Relaxed structures from a DFT study of one added water molecule (whole or as two hydroxyls) in amorphous InGaZnO4 of low density (5.24 g/cm³)

They can include metastable forms and reference structures, such as a clean host or a free molecule. Learned potentials proposed many of the starting structures, and made any amorphous part.

A periodic cell (Ga24H2In24O97Zn24), relaxed in r2SCAN:
171
Lattice="13.1051 0 0 0 13.1051 0 0 0 13.1051" pbc="T T T"
O 5.747 12.618 0.039
Ga 9.686 7.658 0.14
Zn 5.011 1.901 0.154
Zn 10.72 4.565 0.156
O 0.264 10.517 0.187
O 1.339 5.501 0.329
O 11.422 8.179 0.283
O 5.131 4.073 0.371
O 9.317 5.91 0.555
O 5.616 9.433 0.607
Zn 7.54 10.114 0.552
Ga 4.682 11.083 0.563
In 2.527 7.206 0.717
Zn 12.444 12.11 0.689
O 3.244 1.302 0.754
O 10.806 0.005 0.949
O 2.868 11.322 0.871
O 6.552 6.646 1.25
O 8.722 8.748 1.252
O 8.142 11.826 1.318
O 6.364 2.006 1.587
O 10.269 3.271 1.641
Ga 0.53 4.404 1.607
O 12.021 5.451 1.742
In 1.56 0.794 1.815
O 0.44 2.584 1.918
Ga 8.094 6.004 1.936
O 1.187 8.35 1.854
In 12.481 7.501 1.991
Zn 5.391 8.017 1.965
Zn 1.434 10.337 2.018
Ga 5.649 3.707 2.074
In 6.536 13.018 2.136
Ga 9.58 12.648 2.271
Zn 11.747 2.078 2.373
In 8.463 2.641 2.465
O 7.316 4.385 2.524
O 3.674 7.158 2.525
O 5.131 11.466 2.453
O 0.334 12.145 2.49
Zn 9.896 9.325 2.607
O 8.303 0.716 3.06
O 1.27 5.081 3.237
In 10.756 4.749 3.33
O 4.449 3.865 3.428
Zn 3.191 5.405 3.378
O 9.17 6.236 3.415
O 11.373 8.432 3.426
O 10.214 11.211 3.358
O 10.949 0.797 3.545
O 2.532 0.688 3.626
O 2.531 10.288 3.648
O 5.593 8.606 3.908
In 3.668 12.091 3.871
O 5.407 0.58 4.043
Zn 5.986 10.465 4.001
In 12.178 12.312 4.132
O 12.073 3.296 4.19
O 7.432 11.619 4.232
O 9.234 3.461 4.283
In 3.469 8.62 4.41
O 8.784 8.94 4.384
Ga 0.399 4.337 4.731
Ga 8.977 10.769 4.714
Zn 8.181 4.98 4.772
In 4.654 2.334 4.913
O 11.757 5.895 4.87
In 10.341 7.521 5.041
Zn 7.114 7.994 4.978
Zn 10.528 2.047 5.054
O 3.35 6.485 5.101
Ga 1.747 1.332 5.166
O 1.881 3.172 5.199
In 7.155 0.329 5.302
O 6.737 6.064 5.356
O 4.568 10.936 5.371
O 0.266 0.416 5.545
H 2.795 6.446 5.906
O 9.066 0.862 5.994
O 6.636 2.346 5.973
Zn 4.969 5.717 5.961
O 11.579 11.72 5.978
O 3.309 1.051 6.145
O 9.365 5.943 6.243
O 4.278 3.905 6.35
O 8.938 11.033 6.502
O 0.41 4.703 6.602
O 3.25 8.745 6.572
In 11.229 4.913 6.685
O 10.51 3.012 6.82
Ga 2.388 3.951 6.87
O 7.519 8.352 6.876
H 2.371 8.518 6.922
O 10.574 8.618 6.942
Zn 10.028 12.569 6.919
O 6.234 12.557 7.025
Ga 4.78 11.402 7.106
In 8.553 2.551 7.243
Ga 12.849 12.611 7.153
In 7.63 6.327 7.445
Ga 8.914 9.423 7.381
Zn 5.709 3.285 7.51
O 2.635 5.594 7.71
O 5.367 6.561 7.775
O 0.295 10.942 7.834
Ga 2.822 0.882 7.929
O 7.375 4.22 8.04
Zn 4.627 8.38 7.997
In 12.264 9.285 7.992
O 11.32 0.076 8.23
Zn 0.595 5.943 8.194
O 0.693 7.883 8.201
O 1.09 0.297 8.301
O 2.361 2.723 8.303
O 3.723 12.402 8.313
O 5.124 10.152 8.422
Ga 6.253 0.351 8.594
O 5.048 1.784 8.634
O 11.548 5.712 8.59
O 7.911 1.114 8.687
Ga 4.002 5.86 8.914
O 8.467 10.047 9.037
O 12.42 2.896 9.169
Ga 11.339 1.439 9.405
O 8.562 6.524 9.364
Zn 1.208 11.711 9.36
Ga 1.075 3.172 9.552
Zn 6.643 10.254 9.644
O 9.819 2.614 9.666
O 4.917 4.485 9.708
O 3.581 7.536 9.683
Zn 11.045 4.152 9.777
O 11.168 9.034 9.834
O 1.093 4.988 9.941
Zn 7.087 4.67 9.966
In 10.68 7.002 10.015
In 1.574 8.075 10.123
Zn 4.197 11.749 10.112
O 6.133 12.347 10.098
Ga 5.126 2.736 10.245
Ga 8.329 1.79 10.367
O 6.283 8.47 10.431
O 0.845 10.056 10.479
O 6.931 2.893 10.784
Ga 7.626 7.326 10.752
In 9.477 10.13 10.776
O 2.387 12.327 10.826
O 1.247 2.3 11.144
O 12.961 7.391 11.13
O 11.52 0.998 11.207
O 10.988 5.35 11.326
O 4.401 1.668 11.449
O 6.929 5.816 11.527
O 9.192 8.049 11.495
O 8.476 0.432 11.602
In 4.577 8.494 11.603
In 0.08 5.388 11.72
O 4.275 10.569 11.656
O 7.659 10.683 11.727
In 12.318 9.4 11.842
Ga 7.005 12.402 11.806
O 10.884 11.047 11.882
In 2.527 0.912 11.973
O 2.434 8.517 12.126
Ga 12.807 1.923 12.153
In 2.075 10.654 12.161
Zn 10.273 12.916 12.192
O 4.311 6.775 12.709
O 12.439 3.626 12.752
Ga 5.745 5.696 12.936
O 0.536 0.51 13.056

A periodic cell (Ga24H2In24O97Zn24), relaxed in HSE06:
171
Lattice="13.1051 0 0 0 13.1051 0 0 0 13.1051" pbc="T T T"
O 5.759 12.611 0.029
Ga 9.677 7.654 0.13
Zn 4.979 1.937 0.158
Zn 10.729 4.563 0.152
O 0.268 10.516 0.171
O 1.361 5.487 0.343
O 11.401 8.188 0.279
O 5.107 4.085 0.403
O 9.321 5.907 0.545
Zn 7.529 10.097 0.541
O 5.596 9.437 0.605
Ga 4.682 11.101 0.557
O 3.228 1.284 0.745
In 2.516 7.215 0.708
Zn 12.467 12.114 0.699
O 2.871 11.31 0.866
O 10.782 13.034 0.923
O 8.717 8.737 1.243
O 6.547 6.629 1.27
O 8.095 11.797 1.331
O 6.349 2.002 1.577
O 10.284 3.296 1.655
Ga 0.562 4.446 1.657
In 1.552 0.828 1.815
O 12.045 5.469 1.756
O 1.171 8.342 1.836
O 0.455 2.625 1.903
Ga 8.1 5.984 1.922
In 12.462 7.527 1.974
Zn 5.391 8.013 1.97
Zn 1.445 10.333 2.008
Ga 5.664 3.693 2.086
In 6.527 13.037 2.125
Ga 9.55 12.607 2.225
Zn 11.772 2.141 2.414
In 8.497 2.641 2.469
O 7.338 4.36 2.495
O 3.659 7.173 2.524
O 5.121 11.498 2.451
O 0.343 12.167 2.493
Zn 9.875 9.317 2.617
O 8.321 0.717 2.999
In 10.763 4.779 3.334
O 1.291 5.087 3.282
O 10.198 11.216 3.346
O 4.473 3.86 3.443
Zn 3.215 5.407 3.383
O 9.169 6.237 3.397
O 11.359 8.418 3.42
O 10.974 0.833 3.542
O 2.531 0.686 3.618
O 2.543 10.276 3.644
O 5.588 8.633 3.91
In 3.647 12.088 3.852
O 5.425 0.601 4.043
Zn 5.966 10.502 4.005
In 12.175 12.348 4.113
O 12.079 3.335 4.19
O 7.438 11.628 4.249
O 9.242 3.479 4.272
In 3.468 8.605 4.381
O 8.792 8.946 4.397
Ga 8.983 10.78 4.715
Ga 0.404 4.346 4.762
Zn 8.2 5.008 4.767
In 4.678 2.333 4.923
O 11.731 5.911 4.887
Zn 7.109 7.999 4.974
Zn 10.512 2.059 5.052
O 3.363 6.489 5.099
In 10.346 7.536 5.052
Ga 1.757 1.326 5.162
O 1.859 3.165 5.232
In 7.139 0.321 5.311
O 6.731 6.066 5.35
O 4.56 11.001 5.37
O 0.296 0.387 5.539
H 2.796 6.449 5.889
O 11.564 11.749 5.937
O 9.044 0.867 5.978
O 6.636 2.339 5.981
Zn 4.966 5.712 5.972
O 3.312 1.064 6.144
O 9.356 5.963 6.242
O 4.285 3.892 6.35
O 3.243 8.745 6.534
O 8.952 11.023 6.502
O 0.384 4.713 6.614
In 11.21 4.917 6.684
O 10.473 3.032 6.815
Ga 2.409 3.924 6.885
O 7.534 8.341 6.87
H 2.359 8.554 6.879
O 10.585 8.616 6.948
Zn 10.019 12.581 6.904
O 6.255 12.562 7.041
Ga 4.792 11.425 7.108
Ga 12.828 12.584 7.136
In 8.53 2.548 7.223
In 7.612 6.324 7.426
Ga 8.921 9.417 7.37
Zn 5.711 3.283 7.524
O 2.643 5.56 7.72
O 5.36 6.567 7.771
Ga 2.791 0.853 7.911
O 0.215 10.917 7.856
O 7.383 4.225 8.023
Zn 4.585 8.386 7.997
In 12.264 9.224 8.035
O 11.314 0.088 8.208
Zn 0.6 5.93 8.203
O 0.703 7.866 8.243
O 1.081 0.248 8.278
O 2.351 2.69 8.306
O 3.74 12.418 8.316
O 5.136 10.15 8.39
Ga 6.285 0.359 8.604
O 11.506 5.704 8.585
O 7.938 1.131 8.691
O 5.095 1.789 8.655
Ga 4.01 5.858 8.915
O 8.48 10.009 9.037
O 12.429 2.872 9.161
Ga 11.34 1.427 9.403
O 8.489 6.504 9.373
Zn 1.164 11.694 9.37
Ga 1.075 3.159 9.555
Zn 6.647 10.249 9.617
O 9.848 2.608 9.721
O 4.926 4.479 9.695
O 3.584 7.527 9.68
Zn 11.086 4.14 9.797
O 1.07 4.967 9.947
O 11.171 8.935 9.86
Zn 7.094 4.67 9.964
In 10.569 6.953 9.979
In 1.61 8.076 10.15
Zn 4.2 11.788 10.125
O 6.152 12.344 10.094
Ga 5.145 2.738 10.254
Ga 8.346 1.793 10.379
O 6.263 8.491 10.458
O 0.861 10.042 10.484
O 6.949 2.898 10.789
Ga 7.574 7.323 10.769
In 9.478 10.083 10.771
O 2.373 12.333 10.832
O 1.247 2.285 11.139
O 11.551 0.954 11.188
O 13.093 7.403 11.245
O 11.007 5.389 11.312
O 4.38 1.699 11.453
O 6.895 5.815 11.541
O 9.152 8.025 11.492
O 8.483 0.422 11.595
In 0.094 5.391 11.733
In 4.598 8.533 11.662
O 4.281 10.6 11.658
O 7.686 10.679 11.725
In 12.336 9.373 11.845
O 10.905 11.011 11.809
Ga 7.02 12.389 11.803
In 2.521 0.914 11.97
Ga 12.802 1.918 12.137
O 2.486 8.552 12.146
In 2.08 10.663 12.16
Zn 10.291 12.876 12.155
O 12.405 3.622 12.684
O 4.312 6.796 12.732
Ga 5.725 5.697 12.955
O 0.532 0.533 13.073

A periodic cell (Ga24H2In24O97Zn24), relaxed in r2SCAN:
171
Lattice="13.1051 0 0 0 13.1051 0 0 0 13.1051" pbc="T T T"
O 5.723 12.643 0.047
Zn 5.026 1.866 0.136
Zn 10.716 4.559 0.141
Ga 9.703 7.669 0.121
O 0.273 10.514 0.173
O 5.181 4.079 0.319
O 1.323 5.501 0.291
O 11.444 8.176 0.277
O 9.334 5.918 0.528
Zn 7.545 10.127 0.542
In 2.526 7.194 0.646
O 5.651 9.466 0.588
Ga 4.684 11.082 0.566
Zn 12.453 12.111 0.684
O 3.244 1.325 0.752
O 2.872 11.334 0.828
O 10.806 13.096 0.948
O 6.587 6.663 1.197
O 8.743 8.773 1.228
O 8.122 11.862 1.271
O 6.384 2.001 1.567
O 10.267 3.275 1.638
Ga 0.557 4.432 1.619
O 12.033 5.458 1.735
In 1.56 0.815 1.813
O 0.44 2.607 1.889
Ga 8.106 5.995 1.903
Zn 5.432 8.035 1.923
O 1.223 8.333 1.895
Ga 5.65 3.704 2.034
In 12.495 7.51 2.001
Zn 1.439 10.349 1.983
In 6.515 13.019 2.165
Ga 9.564 12.646 2.252
Zn 11.759 2.103 2.375
O 3.714 7.13 2.364
In 8.463 2.634 2.455
O 7.314 4.39 2.519
O 5.107 11.477 2.46
O 0.329 12.148 2.481
Zn 9.89 9.332 2.604
O 8.301 0.707 3.071
O 1.312 5.095 3.219
In 10.765 4.756 3.325
O 4.448 3.825 3.378
Zn 3.26 5.43 3.446
O 9.167 6.236 3.39
O 11.365 8.452 3.419
O 10.163 11.212 3.36
O 10.96 0.81 3.537
O 2.514 0.678 3.626
O 2.559 10.282 3.588
O 5.563 8.592 3.871
In 3.654 12.091 3.895
Zn 5.9 10.439 4.035
O 5.405 0.598 4.053
In 12.173 12.319 4.121
O 12.1 3.321 4.19
In 3.298 8.443 4.158
O 7.365 11.602 4.232
O 9.237 3.462 4.268
O 8.738 8.91 4.423
Ga 0.449 4.362 4.713
Zn 8.136 4.969 4.708
Ga 8.912 10.752 4.699
O 11.769 5.922 4.844
In 4.665 2.371 4.915
Zn 10.534 2.051 5.043
O 3.381 6.571 5.014
In 10.338 7.519 5.023
Zn 7.052 7.959 4.963
Ga 1.756 1.351 5.169
O 1.918 3.185 5.193
In 7.159 0.343 5.293
O 6.73 6.049 5.402
O 4.5 10.938 5.43
O 0.275 0.418 5.533
O 9.08 0.843 5.986
O 6.661 2.363 5.978
Zn 4.846 5.89 5.966
O 11.596 11.695 5.969
O 3.323 1.047 6.135
O 9.395 5.921 6.194
O 2.297 8.922 6.209
O 4.305 3.961 6.335
H 1.884 9.788 6.344
O 8.919 11.021 6.487
O 0.425 4.708 6.582
In 11.273 4.895 6.646
O 10.521 3.005 6.804
H 1.829 8.324 6.842
Ga 2.434 4.008 6.857
O 10.525 8.616 6.943
Zn 10.039 12.544 6.899
O 7.413 8.347 6.963
O 6.259 12.592 7.035
Ga 4.819 11.433 7.131
Ga 12.874 12.595 7.129
In 8.57 2.531 7.24
In 7.709 6.228 7.404
Ga 8.874 9.427 7.391
Zn 5.718 3.342 7.496
O 0.395 10.89 7.716
O 2.637 5.57 7.813
O 5.448 6.526 7.835
Ga 2.835 0.896 7.919
In 12.241 9.309 7.948
O 7.417 4.19 8.078
O 11.343 0.032 8.221
Zn 0.619 5.928 8.176
O 0.652 7.878 8.171
Zn 5.651 8.382 8.183
O 1.109 0.263 8.284
O 2.356 2.721 8.272
O 3.748 12.418 8.334
O 5.214 10.176 8.415
Ga 6.263 0.399 8.597
O 5.059 1.822 8.618
O 11.556 5.699 8.554
O 7.941 1.107 8.696
Ga 4.016 5.92 8.944
O 8.445 10.09 9.036
O 12.426 2.872 9.134
O 8.627 6.606 9.296
Zn 1.238 11.688 9.321
Ga 11.351 1.416 9.383
Ga 1.078 3.174 9.528
O 9.843 2.602 9.663
Zn 11.066 4.148 9.749
O 4.931 4.502 9.721
O 3.554 7.515 9.765
O 11.172 9.067 9.795
Zn 6.664 10.43 9.78
O 1.044 4.978 9.941
Zn 7.046 4.656 9.976
In 10.727 7.016 9.97
In 1.563 8.071 10.085
O 6.135 12.436 10.141
Ga 5.112 2.749 10.245
Zn 4.203 11.838 10.159
O 6.293 8.457 10.26
Ga 8.344 1.805 10.371
O 0.843 10.068 10.437
Ga 7.669 7.345 10.692
O 6.925 2.878 10.795
In 9.495 10.145 10.752
O 2.382 12.34 10.826
O 1.24 2.298 11.123
O 12.933 7.402 11.087
O 11.54 0.962 11.18
O 10.972 5.363 11.29
O 4.393 1.655 11.431
O 6.961 5.855 11.483
O 9.195 8.084 11.482
In 4.543 8.481 11.489
O 8.499 0.463 11.627
O 4.298 10.553 11.613
In 0.046 5.388 11.708
O 7.643 10.717 11.688
In 12.327 9.4 11.829
O 10.886 11.039 11.89
Ga 7.029 12.458 11.865
In 2.514 0.927 11.978
Ga 12.8 1.921 12.13
O 2.399 8.532 12.11
In 2.08 10.656 12.131
Zn 10.291 12.918 12.188
O 4.337 6.792 12.632
O 12.393 3.614 12.706
Ga 5.764 5.717 12.895
O 0.532 0.52 13.057

A periodic cell (Ga24H2In24O97Zn24), relaxed in HSE06:
171
Lattice="13.1051 0 0 0 13.1051 0 0 0 13.1051" pbc="T T T"
O 5.722 12.622 0.033
Zn 4.982 1.941 0.142
Zn 10.722 4.554 0.136
Ga 9.698 7.67 0.115
O 0.277 10.519 0.149
O 1.335 5.503 0.3
O 11.431 8.185 0.267
O 5.157 4.102 0.359
O 9.341 5.922 0.523
Zn 7.535 10.113 0.531
In 2.521 7.207 0.645
O 5.65 9.476 0.611
Ga 4.691 11.081 0.567
O 3.229 1.303 0.742
Zn 12.478 12.119 0.693
O 2.882 11.295 0.814
O 10.786 13.026 0.929
O 6.583 6.646 1.225
O 8.747 8.771 1.219
O 8.076 11.849 1.264
O 6.365 2.008 1.557
O 10.281 3.3 1.648
Ga 0.586 4.472 1.656
In 1.554 0.854 1.817
O 12.056 5.479 1.75
O 0.461 2.648 1.888
Ga 8.116 5.982 1.893
Zn 5.43 8.037 1.93
O 1.202 8.334 1.863
In 12.479 7.535 1.982
Zn 1.453 10.345 1.975
Ga 5.669 3.705 2.056
In 6.501 13.048 2.143
Ga 9.53 12.608 2.207
Zn 11.785 2.167 2.416
O 3.697 7.158 2.367
In 8.497 2.636 2.459
O 7.342 4.371 2.498
O 5.097 11.518 2.463
O 0.343 12.17 2.484
Zn 9.873 9.328 2.615
O 8.314 0.711 3.01
In 10.775 4.788 3.327
O 1.332 5.105 3.258
O 10.144 11.218 3.346
O 4.477 3.839 3.406
O 9.171 6.241 3.376
O 11.354 8.441 3.41
O 10.986 0.851 3.54
Zn 3.278 5.454 3.461
O 2.517 0.679 3.619
O 2.573 10.276 3.587
O 5.571 8.621 3.879
In 3.638 12.092 3.883
Zn 5.893 10.477 4.025
O 5.426 0.624 4.054
In 12.176 12.362 4.102
O 12.106 3.362 4.189
In 3.319 8.458 4.163
O 7.376 11.616 4.247
O 9.25 3.481 4.255
O 8.749 8.919 4.436
Ga 0.455 4.374 4.738
Zn 8.163 4.998 4.706
Ga 8.919 10.764 4.701
In 4.693 2.376 4.927
O 11.748 5.939 4.86
Zn 10.519 2.068 5.044
O 3.416 6.606 5.019
In 10.348 7.536 5.031
Zn 7.055 7.963 4.962
Ga 1.769 1.351 5.165
O 1.9 3.184 5.224
In 7.147 0.338 5.301
O 6.737 6.053 5.405
O 4.496 10.981 5.426
O 0.307 0.397 5.529
O 11.585 11.731 5.925
O 9.06 0.851 5.976
O 6.664 2.358 5.988
Zn 4.855 5.882 5.977
O 3.329 1.063 6.135
O 9.391 5.946 6.195
O 2.232 8.929 6.189
O 4.313 3.95 6.34
H 1.817 9.788 6.333
O 8.933 11.015 6.487
O 0.393 4.712 6.591
In 11.257 4.904 6.647
O 10.485 3.03 6.8
H 1.8 8.331 6.84
Ga 2.454 3.973 6.874
O 10.535 8.623 6.938
Zn 10.036 12.557 6.885
O 7.425 8.337 6.967
O 6.271 12.595 7.043
Ga 4.83 11.445 7.13
Ga 12.859 12.575 7.111
In 8.554 2.525 7.234
In 7.708 6.222 7.399
Ga 8.882 9.424 7.382
Zn 5.724 3.338 7.511
O 0.331 10.866 7.724
O 2.64 5.53 7.824
O 5.446 6.527 7.838
Ga 2.813 0.867 7.904
In 12.239 9.259 7.977
O 7.429 4.193 8.07
O 11.342 0.039 8.205
Zn 0.622 5.911 8.178
O 0.66 7.859 8.189
Zn 5.679 8.385 8.175
O 1.107 0.217 8.265
O 2.346 2.688 8.278
O 3.765 12.429 8.332
O 5.225 10.178 8.397
Ga 6.278 0.399 8.604
O 5.093 1.825 8.634
O 11.524 5.691 8.553
O 7.95 1.118 8.701
Ga 4.02 5.911 8.94
O 8.453 10.066 9.032
O 12.432 2.847 9.134
O 8.587 6.578 9.31
Zn 1.202 11.669 9.328
Ga 11.353 1.4 9.389
Ga 1.076 3.158 9.533
O 9.861 2.585 9.702
O 4.941 4.495 9.71
Zn 11.087 4.131 9.756
O 3.536 7.484 9.778
O 11.165 8.998 9.801
Zn 6.671 10.428 9.775
O 1.023 4.955 9.947
Zn 7.053 4.654 9.981
In 10.677 6.979 9.965
In 1.562 8.058 10.099
O 6.141 12.432 10.139
Ga 5.126 2.748 10.248
Zn 4.203 11.834 10.156
O 6.279 8.452 10.259
Ga 8.351 1.8 10.38
O 0.847 10.048 10.437
Ga 7.641 7.336 10.702
In 9.492 10.106 10.742
O 6.938 2.878 10.801
O 2.379 12.328 10.834
O 1.243 2.273 11.116
O 12.977 7.397 11.131
O 11.564 0.931 11.174
O 10.985 5.372 11.284
O 4.366 1.698 11.44
O 6.937 5.856 11.499
O 9.169 8.067 11.48
In 4.525 8.47 11.467
O 8.499 0.448 11.622
O 4.297 10.531 11.594
In 0.056 5.387 11.717
O 7.657 10.708 11.675
In 12.335 9.388 11.828
O 10.895 11.01 11.824
Ga 7.034 12.443 11.865
In 2.511 0.913 11.974
Ga 12.802 1.917 12.118
O 2.409 8.53 12.108
In 2.088 10.641 12.124
Zn 10.302 12.886 12.162
O 12.38 3.61 12.661
O 4.344 6.82 12.655
Ga 5.752 5.727 12.916
O 0.532 0.543 13.075
